Relaxed structures from a DFT study of these cases:
- atomic H on the Co/Si-terminated CoSi(100) surface; 1.3 H atoms/nm²
- subsurface interstitial H under the Co/Si-terminated CoSi(100) surface; 1.3 H atoms/nm²
- inward diffusion of H at the Co/Si-terminated CoSi(100) surface; 1.3 H atoms/nm²
- outward diffusion of H at the Co/Si-terminated CoSi(100) surface; 1.3 H atoms/nm²
- the transition state for diffusion of H into the Co/Si-terminated CoSi(100) surface; 1.3 H atoms/nm²

They can include metastable forms, forms that only their symmetry keeps from distorting, and reference structures, such as a clean host or a free molecule. Many lattices were held, and may come from another functional. Learned potentials proposed many of the starting structures, and made any amorphous part.

A slab (40 Co, 1 H and 40 Si atoms), relaxed in rev-vdW-DF2 with the first 24 atoms held:
81
Lattice="8.833 0 0 0 8.833 0 0 0 23.3" pbc="T T F"
Co 3.776 1.568 5.5
Co 8.193 1.568 5.5
Co 3.776 5.985 5.5
Co 8.193 5.985 5.5
Si 2.903 3.722 5.555
Si 7.319 3.722 5.555
Si 2.903 8.139 5.555
Si 7.319 8.139 5.555
Si 1.514 1.514 6.374
Si 5.93 1.514 6.374
Co 0.64 3.776 6.428
Co 5.056 3.776 6.428
Si 1.514 5.93 6.374
Si 5.93 5.93 6.374
Co 0.64 8.193 6.428
Co 5.056 8.193 6.428
Co 2.848 2.848 7.708
Co 7.265 2.848 7.708
Co 2.848 7.265 7.708
Co 7.265 7.265 7.708
Si 3.722 0.695 7.763
Si 8.139 0.695 7.763
Si 3.722 5.111 7.763
Si 8.139 5.111 7.763
Co 1.576 0.63 8.632
Co 5.992 0.631 8.632
Si 0.688 2.892 8.565
Si 5.104 2.892 8.566
Co 1.576 5.048 8.631
Co 5.992 5.048 8.632
Si 0.688 7.309 8.566
Si 5.104 7.309 8.567
Co 3.777 1.552 9.921
Co 8.193 1.553 9.92
Co 3.776 5.971 9.922
Co 8.194 5.972 9.921
Si 2.903 3.708 9.974
Si 7.321 3.709 9.971
Si 2.903 8.124 9.976
Si 7.32 8.126 9.975
Si 1.512 1.504 10.786
Si 5.928 1.502 10.786
Co 0.643 3.759 10.829
Co 5.059 3.759 10.832
Si 1.515 5.921 10.787
Si 5.929 5.92 10.788
Co 0.64 8.176 10.834
Co 5.061 8.173 10.833
Co 2.837 2.838 12.125
Co 7.256 2.838 12.117
Co 2.845 7.255 12.131
Co 7.258 7.254 12.128
Si 3.723 0.673 12.185
Si 8.14 0.678 12.2
Si 3.728 5.087 12.194
Si 8.142 5.09 12.188
Co 5.993 0.648 13.015
Co 1.565 0.651 13.013
Si 0.688 2.892 13.003
Si 5.111 2.899 13.009
Co 1.578 5.063 13.015
Co 5.989 5.06 13.017
Si 0.697 7.312 13.002
Si 5.119 7.314 13.015
Co 3.73 1.561 14.289
Co 8.111 1.576 14.339
Co 3.748 5.976 14.316
Co 8.154 5.985 14.306
Si 2.908 3.736 14.537
Si 7.322 3.764 14.52
Si 7.315 8.14 14.539
Si 2.904 8.153 14.523
Co 0.685 3.787 15.107
Co 0.689 8.205 15.113
Co 5.103 8.224 15.139
Si 1.473 1.592 15.166
Si 5.867 1.607 15.191
Co 5.125 3.806 15.169
Si 1.485 6.002 15.166
Si 5.903 6.001 15.212
H 5.499 2.995 16.446

A slab (40 Co, 1 H and 40 Si atoms), relaxed in rev-vdW-DF2 with the first 24 atoms held:
81
Lattice="8.833 0 0 0 8.833 0 0 0 23.3" pbc="T T F"
Co 3.776 1.568 5.5
Co 8.193 1.568 5.5
Co 3.776 5.985 5.5
Co 8.193 5.985 5.5
Si 2.903 3.722 5.555
Si 7.319 3.722 5.555
Si 2.903 8.139 5.555
Si 7.319 8.139 5.555
Si 1.514 1.514 6.374
Si 5.93 1.514 6.374
Co 0.64 3.776 6.428
Co 5.056 3.776 6.428
Si 1.514 5.93 6.374
Si 5.93 5.93 6.374
Co 0.64 8.193 6.428
Co 5.056 8.193 6.428
Co 2.848 2.848 7.708
Co 7.265 2.848 7.708
Co 2.848 7.265 7.708
Co 7.265 7.265 7.708
Si 3.722 0.695 7.763
Si 8.139 0.695 7.763
Si 3.722 5.111 7.763
Si 8.139 5.111 7.763
Co 1.576 0.631 8.632
Co 5.993 0.631 8.632
Si 0.688 2.893 8.567
Si 5.104 2.892 8.565
Co 1.576 5.048 8.633
Co 5.993 5.049 8.631
Si 0.689 7.309 8.566
Si 5.103 7.309 8.566
Co 3.778 1.553 9.92
Co 8.195 1.554 9.919
Co 3.775 5.971 9.921
Co 8.195 5.971 9.92
Si 2.904 3.709 9.973
Si 7.321 3.709 9.973
Si 2.902 8.125 9.975
Si 7.32 8.126 9.974
Si 1.513 1.503 10.788
Si 5.93 1.504 10.785
Co 0.644 3.762 10.833
Co 5.058 3.761 10.826
Si 1.513 5.919 10.792
Si 5.929 5.922 10.784
Co 0.644 8.176 10.831
Co 5.056 8.175 10.831
Co 2.846 2.834 12.118
Co 7.261 2.84 12.119
Co 2.837 7.256 12.131
Co 7.256 7.257 12.122
Si 3.725 0.671 12.193
Si 8.146 0.676 12.191
Si 3.722 5.093 12.193
Si 8.141 5.089 12.189
Co 5.995 0.649 13.012
Co 1.575 0.651 13.023
Si 0.699 2.899 13.007
Si 5.115 2.895 12.992
Co 1.571 5.058 13.035
Co 5.989 5.068 13.009
Si 0.694 7.318 13.003
Si 5.107 7.311 13.004
Co 3.734 1.564 14.311
Co 8.163 1.57 14.309
Co 3.714 5.977 14.321
Co 8.147 5.983 14.297
Si 2.907 3.718 14.496
Si 7.327 3.736 14.521
Si 2.898 8.155 14.542
Si 7.319 8.153 14.521
Co 5.107 3.788 15.1
Co 0.682 8.194 15.129
Co 5.106 8.207 15.112
Si 1.478 1.58 15.198
Si 5.902 1.595 15.158
Co 0.697 3.778 15.19
Si 1.462 5.993 15.216
Si 5.887 6.006 15.159
H 1.292 4.738 16.383

A slab (40 Co, 1 H and 40 Si atoms), relaxed in rev-vdW-DF2 with the first 24 atoms held:
81
Lattice="8.833 0 0 0 8.833 0 0 0 23.3" pbc="T T F"
Co 3.776 1.568 5.5
Co 8.193 1.568 5.5
Co 3.776 5.985 5.5
Co 8.193 5.985 5.5
Si 2.903 3.722 5.555
Si 7.319 3.722 5.555
Si 2.903 8.139 5.555
Si 7.319 8.139 5.555
Si 1.514 1.514 6.374
Si 5.93 1.514 6.374
Co 0.64 3.776 6.428
Co 5.056 3.776 6.428
Si 1.514 5.93 6.374
Si 5.93 5.93 6.374
Co 0.64 8.193 6.428
Co 5.056 8.193 6.428
Co 2.848 2.848 7.708
Co 7.265 2.848 7.708
Co 2.848 7.265 7.708
Co 7.265 7.265 7.708
Si 3.722 0.695 7.763
Si 8.139 0.695 7.763
Si 3.722 5.111 7.763
Si 8.139 5.111 7.763
Co 1.575 0.632 8.632
Co 5.992 0.63 8.632
Si 0.687 2.892 8.565
Si 5.105 2.892 8.565
Co 1.575 5.049 8.631
Co 5.993 5.049 8.632
Si 0.687 7.309 8.566
Si 5.105 7.308 8.566
Co 3.777 1.554 9.92
Co 8.191 1.552 9.922
Co 3.779 5.97 9.922
Co 8.193 5.971 9.923
Si 2.902 3.71 9.969
Si 7.32 3.71 9.973
Si 2.904 8.125 9.973
Si 7.319 8.123 9.976
Si 1.512 1.504 10.783
Si 5.93 1.502 10.785
Co 0.641 3.763 10.828
Co 5.059 3.759 10.825
Si 1.514 5.923 10.783
Si 5.933 5.92 10.79
Co 0.643 8.175 10.832
Co 5.06 8.173 10.83
Co 2.838 2.84 12.116
Co 7.257 2.835 12.122
Co 2.842 7.256 12.123
Co 7.27 7.253 12.135
Si 3.725 0.673 12.19
Si 8.139 0.669 12.193
Si 3.728 5.087 12.186
Si 8.149 5.093 12.205
Co 5.987 0.649 13.02
Co 1.576 0.657 13.011
Si 0.694 2.899 12.993
Si 5.095 2.889 12.985
Co 1.577 5.07 13.011
Co 6.001 5.057 13.02
Si 0.693 7.313 13.005
Si 5.121 7.312 12.999
Co 3.718 1.577 14.312
Co 8.155 1.559 14.308
Co 3.738 5.988 14.294
Co 8.147 5.978 14.363
Si 2.87 3.741 14.545
Si 7.256 3.662 14.498
Si 2.905 8.166 14.519
Si 7.315 8.157 14.547
Co 0.635 3.825 15.104
Co 5.077 3.778 15.096
Co 0.694 8.204 15.112
Co 5.098 8.201 15.115
Si 1.474 1.604 15.168
Si 5.873 1.578 15.187
Si 1.536 6.038 15.153
Si 5.872 5.995 15.178
H 8.311 4.884 15.642

A slab (40 Co, 1 H and 40 Si atoms), relaxed in rev-vdW-DF2 with the first 24 atoms held:
81
Lattice="8.833 0 0 0 8.833 0 0 0 23.3" pbc="T T F"
Co 3.776 1.568 5.5
Co 8.193 1.568 5.5
Co 3.776 5.985 5.5
Co 8.193 5.985 5.5
Si 2.903 3.722 5.555
Si 7.319 3.722 5.555
Si 2.903 8.139 5.555
Si 7.319 8.139 5.555
Si 1.514 1.514 6.374
Si 5.93 1.514 6.374
Co 0.64 3.776 6.428
Co 5.056 3.776 6.428
Si 1.514 5.93 6.374
Si 5.93 5.93 6.374
Co 0.64 8.193 6.428
Co 5.056 8.193 6.428
Co 2.848 2.848 7.708
Co 7.265 2.848 7.708
Co 2.848 7.265 7.708
Co 7.265 7.265 7.708
Si 3.722 0.695 7.763
Si 8.139 0.695 7.763
Si 3.722 5.111 7.763
Si 8.139 5.111 7.763
Co 1.573 0.636 8.631
Co 5.992 0.632 8.634
Si 0.688 2.891 8.567
Si 5.104 2.891 8.567
Co 1.575 5.043 8.63
Co 5.994 5.046 8.632
Si 0.688 7.31 8.567
Si 5.107 7.309 8.565
Co 3.778 1.553 9.929
Co 8.197 1.555 9.924
Co 3.785 5.966 9.913
Co 8.192 5.969 9.92
Si 2.911 8.135 9.949
Si 2.905 3.705 9.978
Si 7.322 3.707 9.976
Si 7.322 8.128 9.973
Si 1.519 1.499 10.802
Si 5.93 1.504 10.791
Co 0.645 3.754 10.837
Co 5.064 3.756 10.829
Si 1.501 5.908 10.778
Si 5.931 5.923 10.786
Co 0.641 8.183 10.83
Co 5.057 8.179 10.835
Co 2.835 7.224 12.043
Co 2.849 2.838 12.138
Co 7.264 2.841 12.129
Co 7.268 7.259 12.118
Si 3.719 0.657 12.231
Si 8.152 0.679 12.199
Si 3.734 5.077 12.193
Si 8.148 5.093 12.195
Co 1.584 0.642 13.05
Co 5.996 0.659 13.019
Si 0.704 2.895 13.011
Si 5.114 2.9 13.001
Co 1.578 5.066 13.038
Co 5.991 5.079 13.014
Si 0.692 7.333 13.014
Si 5.142 7.325 13.004
H 2.843 7.135 13.634
Co 3.73 1.584 14.349
Co 8.149 1.575 14.317
Co 3.724 6.033 14.327
Co 8.147 5.992 14.309
Si 7.313 3.747 14.521
Si 7.309 8.16 14.532
Si 2.89 3.755 14.557
Co 0.67 3.793 15.135
Co 5.096 3.814 15.105
Co 5.108 8.229 15.114
Si 2.876 8.327 15.052
Si 1.448 1.604 15.209
Si 5.905 1.616 15.168
Si 1.429 5.994 15.24
Si 5.904 6.024 15.175
Co 0.659 8.196 15.162

A slab (40 Co, 1 H and 40 Si atoms), relaxed in rev-vdW-DF2 with the first 24 atoms held:
81
Lattice="8.833 0 0 0 8.833 0 0 0 23.3" pbc="T T F"
Co 3.776 1.568 5.5
Co 8.193 1.568 5.5
Co 3.776 5.985 5.5
Co 8.193 5.985 5.5
Si 2.903 3.722 5.555
Si 7.319 3.722 5.555
Si 2.903 8.139 5.555
Si 7.319 8.139 5.555
Si 1.514 1.514 6.374
Si 5.93 1.514 6.374
Co 0.64 3.776 6.428
Co 5.056 3.776 6.428
Si 1.514 5.93 6.374
Si 5.93 5.93 6.374
Co 0.64 8.193 6.428
Co 5.056 8.193 6.428
Co 2.848 2.848 7.708
Co 7.265 2.848 7.708
Co 2.848 7.265 7.708
Co 7.265 7.265 7.708
Si 3.722 0.695 7.763
Si 8.139 0.695 7.763
Si 3.722 5.111 7.763
Si 8.139 5.111 7.763
Co 1.575 0.631 8.632
Co 5.991 0.634 8.631
Si 0.687 2.89 8.564
Si 5.105 2.892 8.567
Co 1.576 5.049 8.63
Co 5.992 5.046 8.633
Si 0.687 7.308 8.566
Si 5.104 7.309 8.565
Co 3.78 1.556 9.923
Co 8.191 1.551 9.925
Co 3.776 5.971 9.921
Co 8.193 5.968 9.924
Si 2.907 3.709 9.972
Si 7.32 3.705 9.974
Si 2.901 8.128 9.97
Si 7.32 8.128 9.965
Si 1.513 1.504 10.787
Si 5.934 1.503 10.794
Co 0.652 3.75 10.819
Co 5.062 3.763 10.841
Si 1.512 5.92 10.783
Si 5.925 5.92 10.78
Co 0.636 8.179 10.834
Co 5.058 8.18 10.828
Co 2.848 2.843 12.126
Co 7.259 2.841 12.133
Co 7.25 7.248 12.108
Co 2.83 7.262 12.118
Si 3.724 0.685 12.188
Si 8.14 0.67 12.212
Si 3.724 5.095 12.193
Si 8.166 5.064 12.178
Co 6 0.638 13.035
Co 1.577 0.656 13.016
Si 0.7 2.9 13.001
Si 5.118 2.889 13.013
Co 1.572 5.073 13.015
Co 5.994 5.068 13.035
Si 0.697 7.324 13.008
Si 5.045 7.358 13.002
H 6.814 6.448 13.548
Co 3.735 1.566 14.314
Co 8.152 1.588 14.328
Co 3.729 5.986 14.311
Co 8.16 5.997 14.327
Si 2.899 3.735 14.518
Si 2.891 8.161 14.545
Si 7.309 3.739 14.566
Si 7.308 8.238 14.699
Co 0.688 3.803 15.11
Co 5.089 3.778 15.137
Co 0.687 8.219 15.116
Co 5.09 8.186 15.139
Si 1.481 1.6 15.175
Si 5.881 1.581 15.206
Si 1.491 6.017 15.18
Si 5.804 5.973 15.322

A slab (40 Co, 1 H and 40 Si atoms), relaxed in rev-vdW-DF2 with the first 24 atoms held:
81
Lattice="8.833 0 0 0 8.833 0 0 0 23.3" pbc="T T F"
Co 3.776 1.568 5.5
Co 8.193 1.568 5.5
Co 3.776 5.985 5.5
Co 8.193 5.985 5.5
Si 2.903 3.722 5.555
Si 7.319 3.722 5.555
Si 2.903 8.139 5.555
Si 7.319 8.139 5.555
Si 1.514 1.514 6.374
Si 5.93 1.514 6.374
Co 0.64 3.776 6.428
Co 5.056 3.776 6.428
Si 1.514 5.93 6.374
Si 5.93 5.93 6.374
Co 0.64 8.193 6.428
Co 5.056 8.193 6.428
Co 2.848 2.848 7.708
Co 7.265 2.848 7.708
Co 2.848 7.265 7.708
Co 7.265 7.265 7.708
Si 3.722 0.695 7.763
Si 8.139 0.695 7.763
Si 3.722 5.111 7.763
Si 8.139 5.111 7.763
Co 1.575 0.627 8.64
Co 5.98 0.644 8.624
Si 0.685 2.89 8.567
Si 5.102 2.893 8.567
Co 1.575 5.044 8.631
Co 5.998 5.046 8.641
Si 0.69 7.308 8.557
Si 5.103 7.309 8.563
Co 3.774 1.547 9.929
Co 8.195 1.548 9.929
Co 3.788 5.962 9.92
Co 8.198 5.973 9.925
Si 2.91 3.696 9.97
Si 7.316 3.701 9.984
Si 2.908 8.121 9.975
Si 7.29 8.154 9.951
Si 1.515 1.511 10.795
Si 5.923 1.502 10.794
Co 0.636 3.763 10.841
Co 5.059 3.753 10.836
Si 1.586 5.87 10.78
Si 5.92 5.913 10.798
Co 0.641 8.178 10.842
Co 5.061 8.172 10.837
H 8.618 6.816 11.296
Co 2.842 2.841 12.132
Co 7.252 2.822 12.14
Co 2.84 7.252 12.127
Co 7.251 7.253 12.132
Si 3.725 0.671 12.204
Si 8.145 0.679 12.213
Si 3.731 5.082 12.213
Si 8.128 5.01 12.265
Co 5.993 0.642 13.028
Co 1.576 0.652 13.031
Si 0.702 2.884 13.021
Si 5.107 2.891 13.015
Co 1.571 5.069 13.029
Co 5.981 5.065 13.029
Si 5.099 7.313 13.016
Si 0.755 7.326 13.096
Co 3.728 1.568 14.325
Co 8.145 1.566 14.335
Co 3.723 5.989 14.328
Co 8.154 5.992 14.324
Si 2.891 3.741 14.553
Si 7.305 3.734 14.575
Si 2.902 8.163 14.575
Si 7.324 8.157 14.557
Co 0.676 3.789 15.127
Co 5.092 3.789 15.126
Co 5.105 8.204 15.128
Si 1.477 1.594 15.2
Si 5.887 1.588 15.185
Si 1.477 5.991 15.224
Si 5.89 6.003 15.185
Co 0.693 8.215 15.17

A slab (40 Co, 1 H and 40 Si atoms), relaxed in rev-vdW-DF2 with the first 24 atoms held:
81
Lattice="8.833 0 0 0 8.833 0 0 0 23.3" pbc="T T F"
Co 3.776 1.568 5.5
Co 8.193 1.568 5.5
Co 3.776 5.985 5.5
Co 8.193 5.985 5.5
Si 2.903 3.722 5.555
Si 7.319 3.722 5.555
Si 2.903 8.139 5.555
Si 7.319 8.139 5.555
Si 1.514 1.514 6.374
Si 5.93 1.514 6.374
Co 0.64 3.776 6.428
Co 5.056 3.776 6.428
Si 1.514 5.93 6.374
Si 5.93 5.93 6.374
Co 0.64 8.193 6.428
Co 5.056 8.193 6.428
Co 2.848 2.848 7.708
Co 7.265 2.848 7.708
Co 2.848 7.265 7.708
Co 7.265 7.265 7.708
Si 3.722 0.695 7.763
Si 8.139 0.695 7.763
Si 3.722 5.111 7.763
Si 8.139 5.111 7.763
Co 1.576 0.63 8.634
Co 5.991 0.632 8.632
Si 0.689 2.893 8.564
Si 5.103 2.893 8.565
Co 1.576 5.048 8.63
Co 5.992 5.05 8.635
Si 0.688 7.309 8.567
Si 5.104 7.309 8.566
Co 3.775 1.551 9.923
Co 8.187 1.558 9.913
Co 3.781 5.969 9.922
Co 8.196 5.971 9.926
Si 2.905 3.707 9.973
Si 7.319 3.712 9.972
Si 2.906 8.125 9.975
Si 7.317 8.117 9.969
Si 1.511 1.505 10.785
Si 5.921 1.51 10.785
Co 0.644 3.758 10.828
Co 5.059 3.759 10.832
Si 1.52 5.914 10.781
Si 5.933 5.922 10.794
Co 0.641 8.177 10.843
Co 5.065 8.175 10.835
Si 8.096 0.693 12.128
Co 2.844 2.833 12.125
Co 7.255 2.847 12.124
Co 2.849 7.25 12.122
Co 7.265 7.26 12.138
Si 3.735 0.669 12.195
Si 3.731 5.085 12.194
Si 8.138 5.083 12.197
Co 1.583 0.647 13.015
Co 5.996 0.641 13.031
Si 0.701 2.903 13.003
Si 5.114 2.892 13.009
Co 1.581 5.052 13.011
Co 5.99 5.065 13.024
Si 0.712 7.249 12.981
Si 5.109 7.308 13.011
H 0.216 0.265 13.927
Co 3.728 1.562 14.316
Co 8.142 1.589 14.313
Co 3.724 5.975 14.315
Co 8.147 5.982 14.322
Si 2.898 3.734 14.537
Si 2.891 8.145 14.542
Si 7.305 3.752 14.556
Si 7.262 8.107 14.595
Co 0.679 3.779 15.119
Co 5.095 3.774 15.125
Co 0.682 8.177 15.144
Co 5.077 8.195 15.134
Si 1.516 1.616 15.243
Si 5.885 1.575 15.189
Si 1.479 5.979 15.186
Si 5.872 5.985 15.196

A slab (40 Co, 1 H and 40 Si atoms), relaxed in rev-vdW-DF2 with the first 24 atoms held:
81
Lattice="8.833 0 0 0 8.833 0 0 0 23.3" pbc="T T F"
Co 3.776 1.568 5.5
Co 8.193 1.568 5.5
Co 3.776 5.985 5.5
Co 8.193 5.985 5.5
Si 2.903 3.722 5.555
Si 7.319 3.722 5.555
Si 2.903 8.139 5.555
Si 7.319 8.139 5.555
Si 1.514 1.514 6.374
Si 5.93 1.514 6.374
Co 0.64 3.776 6.428
Co 5.056 3.776 6.428
Si 1.514 5.93 6.374
Si 5.93 5.93 6.374
Co 0.64 8.193 6.428
Co 5.056 8.193 6.428
Co 2.848 2.848 7.708
Co 7.265 2.848 7.708
Co 2.848 7.265 7.708
Co 7.265 7.265 7.708
Si 3.722 0.695 7.763
Si 8.139 0.695 7.763
Si 3.722 5.111 7.763
Si 8.139 5.111 7.763
Co 1.575 0.631 8.636
Co 5.991 0.633 8.633
Si 0.696 2.884 8.562
Si 5.102 2.891 8.565
Co 1.571 5.047 8.636
Co 5.99 5.047 8.644
Si 0.685 7.307 8.569
Si 5.096 7.315 8.558
Co 8.197 1.546 9.929
Co 3.777 1.561 9.927
Si 7.368 3.692 9.91
Co 3.768 5.972 9.925
Co 8.189 5.967 9.935
Si 2.891 3.709 9.979
Si 2.899 8.13 9.978
Si 7.326 8.133 9.975
Si 1.514 1.504 10.798
Si 5.929 1.496 10.79
Co 0.638 3.763 10.845
Co 5.054 3.763 10.839
Si 1.521 5.926 10.79
Si 5.912 5.995 10.754
Co 0.644 8.173 10.839
Co 5.05 8.19 10.831
H 6.416 4.187 11.709
Co 2.847 2.842 12.135
Co 7.257 2.829 12.13
Co 2.845 7.262 12.136
Co 7.257 7.256 12.135
Si 3.722 0.676 12.209
Si 8.146 0.662 12.208
Si 3.72 5.096 12.204
Si 8.212 5.14 12.227
Co 1.572 0.656 13.028
Co 5.991 0.657 13.028
Si 0.699 2.902 13.018
Si 5.078 2.867 13.048
Co 1.587 5.075 13.035
Co 5.993 5.074 13.035
Si 0.705 7.324 13.024
Si 5.11 7.323 13.015
Co 3.715 1.555 14.346
Co 8.145 1.577 14.322
Co 3.739 5.986 14.324
Co 8.15 5.989 14.34
Si 2.897 3.74 14.559
Si 7.313 3.743 14.581
Si 2.898 8.151 14.551
Si 7.315 8.161 14.551
Co 0.684 3.794 15.128
Co 5.097 3.791 15.131
Co 0.683 8.211 15.132
Co 5.103 8.206 15.131
Si 1.468 1.593 15.191
Si 5.889 1.587 15.199
Si 1.48 6.011 15.197
Si 5.894 6.009 15.206

A slab (40 Co, 1 H and 40 Si atoms), relaxed in rev-vdW-DF2 with the first 24 atoms held:
81
Lattice="8.833 0 0 0 8.833 0 0 0 23.3" pbc="T T F"
Co 3.776 1.568 5.5
Co 8.193 1.568 5.5
Co 3.776 5.985 5.5
Co 8.193 5.985 5.5
Si 2.903 3.722 5.555
Si 7.319 3.722 5.555
Si 2.903 8.139 5.555
Si 7.319 8.139 5.555
Si 1.514 1.514 6.374
Si 5.93 1.514 6.374
Co 0.64 3.776 6.428
Co 5.056 3.776 6.428
Si 1.514 5.93 6.374
Si 5.93 5.93 6.374
Co 0.64 8.193 6.428
Co 5.056 8.193 6.428
Co 2.848 2.848 7.708
Co 7.265 2.848 7.708
Co 2.848 7.265 7.708
Co 7.265 7.265 7.708
Si 3.722 0.695 7.763
Si 8.139 0.695 7.763
Si 3.722 5.111 7.763
Si 8.139 5.111 7.763
Co 1.578 0.63 8.635
Co 5.99 0.628 8.628
Si 0.69 2.893 8.565
Si 5.103 2.893 8.566
Co 1.576 5.048 8.633
Co 5.991 5.05 8.633
Si 0.688 7.311 8.566
Si 5.105 7.308 8.566
Co 8.204 1.545 9.911
Co 3.772 1.554 9.922
Co 3.781 5.971 9.923
Co 8.194 5.978 9.924
Si 2.902 3.709 9.978
Si 7.324 3.709 9.957
Si 2.905 8.126 9.978
Si 7.321 8.129 9.978
Si 1.511 1.507 10.793
Si 5.914 1.491 10.774
Co 0.636 3.766 10.834
Co 5.057 3.763 10.838
Si 1.529 5.928 10.779
Si 5.932 5.921 10.795
Co 0.646 8.175 10.839
Co 5.06 8.173 10.835
Co 2.837 2.841 12.129
Co 7.266 2.782 12.052
Co 2.851 7.258 12.134
Co 7.263 7.267 12.141
Si 3.728 0.679 12.197
Si 8.155 0.669 12.218
Si 3.732 5.09 12.199
Si 8.2 5.164 12.18
Co 1.576 0.66 13.025
Co 5.997 0.665 13.033
Si 0.683 2.909 13.011
Si 5.102 2.891 13.017
Co 1.576 5.076 13.02
Co 6.02 5.059 13.035
Si 0.709 7.326 13.022
Si 5.12 7.325 13.015
H 7.142 3.899 13.139
Co 3.727 1.565 14.322
Co 8.143 1.61 14.349
Co 3.744 5.989 14.314
Co 8.154 5.995 14.355
Si 2.892 3.74 14.535
Si 2.911 8.158 14.533
Si 7.327 8.169 14.554
Co 0.69 3.808 15.118
Si 7.305 3.78 15.094
Co 0.698 8.221 15.125
Co 5.112 8.212 15.133
Si 1.486 1.604 15.173
Si 5.882 1.605 15.182
Co 5.072 3.789 15.154
Si 1.496 6.019 15.178
Si 5.892 6 15.196
